Relaxed structures: Fm-3m CaF2(110) on P-31m PbSb2O6(11-20)

5 cells of CaF2(110) on 2 of PbSb2O6(11-20), with [001] along [0001]; the film is strained by −1.4% and −4.1% in the plane and +2.8% along its normal. The learned potential PET-MAD placed the film on the substrate, for up to three pairs of terminations. DFT then relaxed up to 6 Å on each side of the interface, with the rest of the substrate held and the rest of the film rigid, and the same atoms of each slab alone.

The interface (50 Ca, 100 F, 84 O, 14 Pb and 28 Sb atoms), relaxed in r2SCAN+rVV10:
276
Lattice="5.35 0 0 0 18.4057 0 0 0 51.2" pbc="T T F"
O 1.785 1.717 6.609
O 1.784 7.479 6.61
O 1.785 10.92 6.609
O 1.784 16.682 6.61
O 1.298 4.598 7.159
O 1.298 13.801 7.159
Pb 0.466 9.198 7.44
Pb 0.466 18.401 7.44
Sb 2.427 3.071 7.726
Sb 2.428 6.126 7.726
Sb 2.427 12.273 7.726
Sb 2.428 15.328 7.726
O 3.711 4.598 7.937
O 3.711 13.801 7.937
O 3.759 1.905 8.704
O 3.759 7.292 8.704
O 3.759 11.108 8.704
O 3.759 16.494 8.704
O 1.492 6.325 9.449
O 1.492 15.528 9.449
O 1.495 2.875 9.451
O 1.495 12.078 9.451
O 1.617 -0.001 9.608
O 1.617 9.201 9.608
Sb 2.703 1.546 10.342
Pb 5.281 4.601 10.317
Sb 2.702 7.654 10.34
Sb 2.703 10.748 10.342
Pb 5.281 13.804 10.317
Sb 2.702 16.857 10.34
O 3.78 9.201 10.978
O 3.78 18.404 10.978
O 3.801 2.847 11.383
O 3.798 6.353 11.383
O 3.801 12.049 11.383
O 3.798 15.556 11.383
O 1.569 1.746 11.999
O 1.569 7.457 11.999
O 1.569 10.949 11.999
O 1.569 16.66 11.999
O 1.569 4.601 12.366
O 1.569 13.804 12.366
Pb 0 0 13.007
Sb 2.675 3.068 13.007
Sb 2.675 6.135 13.007
Pb 0 9.203 13.007
Sb 2.675 12.271 13.007
Sb 2.675 15.338 13.007
O 3.781 4.601 13.648
O 3.781 13.804 13.648
O 3.781 1.746 14.015
O 3.781 7.457 14.015
O 3.781 10.949 14.015
O 3.781 16.66 14.015
O 1.569 2.856 14.656
O 1.569 6.347 14.656
O 1.569 12.059 14.656
O 1.569 15.55 14.656
O 1.569 0 15.023
O 1.569 9.203 15.023
Sb 2.675 1.534 15.663
Pb 0 4.601 15.663
Sb 2.675 7.669 15.663
Sb 2.675 10.737 15.663
Pb 0 13.804 15.663
Sb 2.675 16.872 15.663
O 3.781 0 16.304
O 3.781 9.203 16.304
O 3.781 2.856 16.671
O 3.781 6.347 16.671
O 3.781 12.059 16.671
O 3.781 15.55 16.671
O 1.569 1.746 17.312
O 1.569 7.457 17.312
O 1.569 10.949 17.312
O 1.569 16.66 17.312
O 1.569 4.601 17.679
O 1.569 13.804 17.679
Pb 0 0 18.32
Sb 2.675 3.068 18.32
Sb 2.675 6.135 18.32
Pb 0 9.203 18.32
Sb 2.675 12.271 18.32
Sb 2.675 15.338 18.32
O 3.781 4.601 18.961
O 3.781 13.804 18.961
O 3.723 10.871 19.279
O 3.722 16.738 19.279
O 3.728 1.728 19.367
O 3.728 7.474 19.368
O 1.538 12.029 19.924
O 1.539 15.58 19.924
O 1.539 2.891 19.971
O 1.54 6.312 19.971
O 1.507 0.066 20.39
O 1.507 9.137 20.391
Sb 2.618 10.675 20.92
Sb 2.618 16.934 20.921
Sb 2.617 1.612 21.039
Sb 2.618 7.591 21.04
Pb 0.057 13.804 20.958
Pb 0.054 4.601 21.113
O 3.716 0.03 21.676
O 3.715 9.175 21.677
O 3.842 12.014 21.77
O 3.842 15.594 21.77
O 3.769 2.91 21.993
O 3.77 6.292 21.992
O 1.564 11.089 22.545
O 1.564 16.52 22.546
O 1.536 1.841 22.71
O 1.538 7.362 22.712
O 1.662 4.602 23.2
O 1.592 13.805 23.179
Sb 2.869 12.299 23.439
Sb 2.87 15.312 23.439
Sb 2.798 3.036 23.747
Sb 2.8 6.166 23.747
Pb 5.084 9.265 23.661
Pb 5.084 18.345 23.658
O 4.033 13.805 23.923
O 3.886 4.6 24.405
O 3.745 1.55 24.513
O 3.748 7.651 24.512
O 3.534 11.07 24.659
O 3.536 16.538 24.66
F 1.956 3.051 25.605
F 1.959 6.152 25.607
F 2.206 13.8 26.607
F 4.886 9.971 26.708
F 4.886 17.629 26.711
Ca 3.439 0.88 26.753
Ca 3.442 4.598 26.751
Ca 3.439 8.313 26.754
F 2.185 10.102 26.927
Ca 3.538 11.934 26.858
F 4.816 13.8 26.882
Ca 3.538 15.666 26.857
F 2.185 17.498 26.928
F 4.622 2.777 26.981
F 4.624 6.417 26.98
F 1.881 4.598 28.42
F 2.049 1.171 28.582
F 2.049 8.023 28.583
Ca 0.774 10.088 28.662
Ca 0.797 13.8 28.657
Ca 0.774 17.512 28.663
F 4.658 0.878 28.822
Ca 0.529 2.777 28.836
Ca 0.529 6.418 28.836
F 4.658 8.317 28.821
F 4.789 11.892 28.781
F 2.152 11.985 28.754
F 2.152 15.616 28.754
F 4.789 15.708 28.781
F 4.515 4.598 28.872
Ca 3.349 0.903 30.719
F 1.94 2.801 30.698
F 1.94 6.393 30.698
Ca 3.349 8.291 30.719
F 1.999 10.075 30.659
Ca 3.398 11.964 30.705
F 2.029 13.8 30.74
F 4.763 13.8 30.687
Ca 3.398 15.636 30.705
F 1.999 17.525 30.659
F 4.671 2.762 30.776
Ca 3.315 4.597 30.785
F 4.671 6.432 30.776
F 4.731 10.099 30.756
F 4.731 17.501 30.756
F 2.046 0.916 32.687
F 4.66 0.915 32.688
Ca 0.678 2.757 32.688
F 2.046 4.597 32.687
F 4.66 4.597 32.688
Ca 0.678 6.438 32.688
F 2.046 8.278 32.687
F 4.66 8.278 32.688
Ca 0.678 10.119 32.688
F 2.046 11.959 32.687
F 4.66 11.959 32.688
Ca 0.678 13.8 32.688
F 2.046 15.64 32.687
F 4.66 15.64 32.688
Ca 0.678 17.481 32.688
Ca 3.353 0.916 34.66
F 1.985 2.756 34.66
F 4.721 2.756 34.659
Ca 3.353 4.597 34.66
F 1.985 6.437 34.66
F 4.721 6.438 34.659
Ca 3.353 8.278 34.66
F 1.985 10.118 34.66
F 4.721 10.119 34.659
Ca 3.353 11.96 34.66
F 1.985 13.8 34.66
F 4.721 13.8 34.659
Ca 3.353 15.641 34.66
F 1.985 17.481 34.66
F 4.721 17.481 34.659
F 2.046 0.916 36.631
F 4.66 0.915 36.631
Ca 0.678 2.757 36.632
F 2.046 4.597 36.631
F 4.66 4.597 36.631
Ca 0.678 6.438 36.632
F 2.046 8.278 36.631
F 4.66 8.278 36.631
Ca 0.678 10.119 36.632
F 2.046 11.959 36.631
F 4.66 11.959 36.631
Ca 0.678 13.8 36.632
F 2.046 15.64 36.631
F 4.66 15.64 36.631
Ca 0.678 17.481 36.632
Ca 3.353 0.916 38.604
F 1.985 2.756 38.603
F 4.721 2.756 38.603
Ca 3.353 4.597 38.604
F 1.985 6.437 38.603
F 4.721 6.438 38.603
Ca 3.353 8.278 38.604
F 1.985 10.118 38.603
F 4.721 10.119 38.603
Ca 3.353 11.96 38.604
F 1.985 13.8 38.603
F 4.721 13.8 38.603
Ca 3.353 15.641 38.604
F 1.985 17.481 38.603
F 4.721 17.481 38.603
F 2.05 0.915 40.583
F 4.658 0.915 40.584
Ca 0.679 2.756 40.554
F 2.05 4.596 40.583
F 4.658 4.596 40.584
Ca 0.679 6.437 40.554
F 2.05 8.277 40.583
F 4.658 8.277 40.584
Ca 0.679 10.118 40.554
F 2.05 11.958 40.583
F 4.658 11.958 40.584
Ca 0.679 13.799 40.554
F 2.05 15.639 40.583
F 4.658 15.639 40.584
Ca 0.679 17.48 40.554
F 1.989 2.755 42.523
F 4.715 2.754 42.525
F 1.989 6.436 42.523
F 4.715 6.435 42.525
F 1.989 10.117 42.523
F 4.715 10.116 42.525
F 1.989 13.798 42.523
F 4.715 13.797 42.525
F 1.989 17.479 42.523
F 4.715 17.479 42.525
Ca 3.352 0.914 42.626
Ca 3.352 4.595 42.626
Ca 3.352 8.276 42.626
Ca 3.352 11.957 42.626
Ca 3.352 15.639 42.626
Ca 0.678 2.754 44.355
Ca 0.678 6.435 44.355
Ca 0.678 10.116 44.355
Ca 0.678 13.797 44.355
Ca 0.678 17.478 44.355
F 1.985 0.914 44.545
F 1.985 4.595 44.545
F 1.985 8.276 44.545
F 1.985 11.957 44.545
F 1.985 15.638 44.545
F 4.723 0.913 44.55
F 4.723 4.594 44.55
F 4.723 8.275 44.55
F 4.723 11.956 44.55
F 4.723 15.637 44.55

The strained slab of Fm-3m CaF2(110) alone (50 Ca and 100 F atoms), relaxed in r2SCAN+rVV10:
150
Lattice="5.35 0 0 0 18.4057 0 0 0 32" pbc="T T F"
F 2.04 2.755 7.12
F 4.66 2.755 7.12
F 2.04 6.436 7.12
F 4.66 6.436 7.12
F 2.04 10.117 7.12
F 4.66 10.117 7.12
F 2.04 13.798 7.12
F 4.66 13.799 7.12
F 2.04 17.48 7.12
F 4.66 17.48 7.12
Ca 3.35 0.914 7.295
Ca 3.35 4.596 7.295
Ca 3.35 8.277 7.295
Ca 3.35 11.958 7.295
Ca 3.35 15.639 7.295
Ca 0.675 2.756 9.033
Ca 0.675 6.437 9.033
Ca 0.675 10.118 9.033
Ca 0.675 13.799 9.033
Ca 0.675 17.48 9.033
F 2.035 0.915 9.131
F 4.664 0.915 9.131
F 2.035 4.596 9.131
F 4.664 4.596 9.131
F 2.035 8.277 9.131
F 4.664 8.277 9.131
F 2.035 11.958 9.131
F 4.664 11.958 9.131
F 2.035 15.639 9.131
F 4.664 15.639 9.131
Ca 3.35 0.916 11.098
F 1.98 2.756 11.066
F 4.719 2.756 11.066
Ca 3.35 4.597 11.098
F 1.98 6.438 11.066
F 4.719 6.438 11.066
Ca 3.35 8.278 11.098
F 1.98 10.119 11.066
F 4.719 10.119 11.066
Ca 3.35 11.959 11.098
F 1.98 13.8 11.066
F 4.719 13.8 11.066
Ca 3.35 15.64 11.098
F 1.98 17.481 11.066
F 4.719 17.481 11.066
F 2.042 0.917 13.041
F 4.656 0.916 13.041
Ca 0.674 2.758 13.042
F 2.042 4.598 13.041
F 4.656 4.598 13.041
Ca 0.674 6.439 13.042
F 2.042 8.279 13.041
F 4.656 8.279 13.041
Ca 0.674 10.12 13.042
F 2.042 11.96 13.041
F 4.656 11.96 13.041
Ca 0.674 13.801 13.042
F 2.042 15.642 13.041
F 4.656 15.641 13.041
Ca 0.674 17.482 13.042
Ca 3.349 0.917 15.014
F 1.981 2.757 15.013
F 4.717 2.757 15.013
Ca 3.349 4.598 15.014
F 1.981 6.438 15.013
F 4.717 6.439 15.013
Ca 3.349 8.279 15.014
F 1.981 10.119 15.013
F 4.717 10.12 15.013
Ca 3.349 11.961 15.014
F 1.981 13.8 15.013
F 4.717 13.801 15.013
Ca 3.349 15.642 15.014
F 1.981 17.482 15.013
F 4.717 17.482 15.013
F 2.042 0.917 16.985
F 4.656 0.916 16.985
Ca 0.674 2.758 16.986
F 2.042 4.598 16.985
F 4.656 4.598 16.985
Ca 0.674 6.439 16.986
F 2.042 8.279 16.985
F 4.656 8.279 16.985
Ca 0.674 10.12 16.986
F 2.042 11.96 16.985
F 4.656 11.96 16.985
Ca 0.674 13.801 16.986
F 2.042 15.642 16.985
F 4.656 15.641 16.985
Ca 0.674 17.482 16.986
Ca 3.349 0.917 18.958
F 1.981 2.757 18.957
F 4.717 2.757 18.957
Ca 3.349 4.598 18.958
F 1.981 6.438 18.957
F 4.717 6.439 18.957
Ca 3.349 8.279 18.958
F 1.981 10.119 18.957
F 4.717 10.12 18.957
Ca 3.349 11.961 18.958
F 1.981 13.8 18.957
F 4.717 13.801 18.957
Ca 3.349 15.642 18.958
F 1.981 17.482 18.957
F 4.717 17.482 18.957
F 2.046 0.916 20.937
F 4.654 0.916 20.938
Ca 0.675 2.757 20.908
F 2.046 4.597 20.937
F 4.654 4.597 20.938
Ca 0.675 6.438 20.908
F 2.046 8.278 20.937
F 4.654 8.278 20.938
Ca 0.675 10.119 20.908
F 2.046 11.959 20.937
F 4.654 11.959 20.938
Ca 0.675 13.8 20.908
F 2.046 15.64 20.937
F 4.654 15.64 20.938
Ca 0.675 17.481 20.908
F 1.985 2.756 22.877
F 4.711 2.755 22.879
F 1.985 6.437 22.877
F 4.711 6.436 22.879
F 1.985 10.118 22.877
F 4.711 10.117 22.879
F 1.985 13.799 22.877
F 4.711 13.798 22.879
F 1.985 17.48 22.877
F 4.711 17.48 22.879
Ca 3.349 0.915 22.98
Ca 3.349 4.596 22.98
Ca 3.349 8.277 22.98
Ca 3.349 11.958 22.98
Ca 3.349 15.64 22.98
Ca 0.674 2.755 24.709
Ca 0.674 6.436 24.709
Ca 0.674 10.117 24.709
Ca 0.674 13.798 24.709
Ca 0.674 17.479 24.709
F 1.982 0.914 24.899
F 4.719 0.914 24.904
F 1.982 4.596 24.899
F 4.719 4.595 24.904
F 1.982 8.277 24.899
F 4.719 8.276 24.904
F 1.982 11.958 24.899
F 4.719 11.957 24.904
F 1.982 15.639 24.899
F 4.719 15.638 24.904
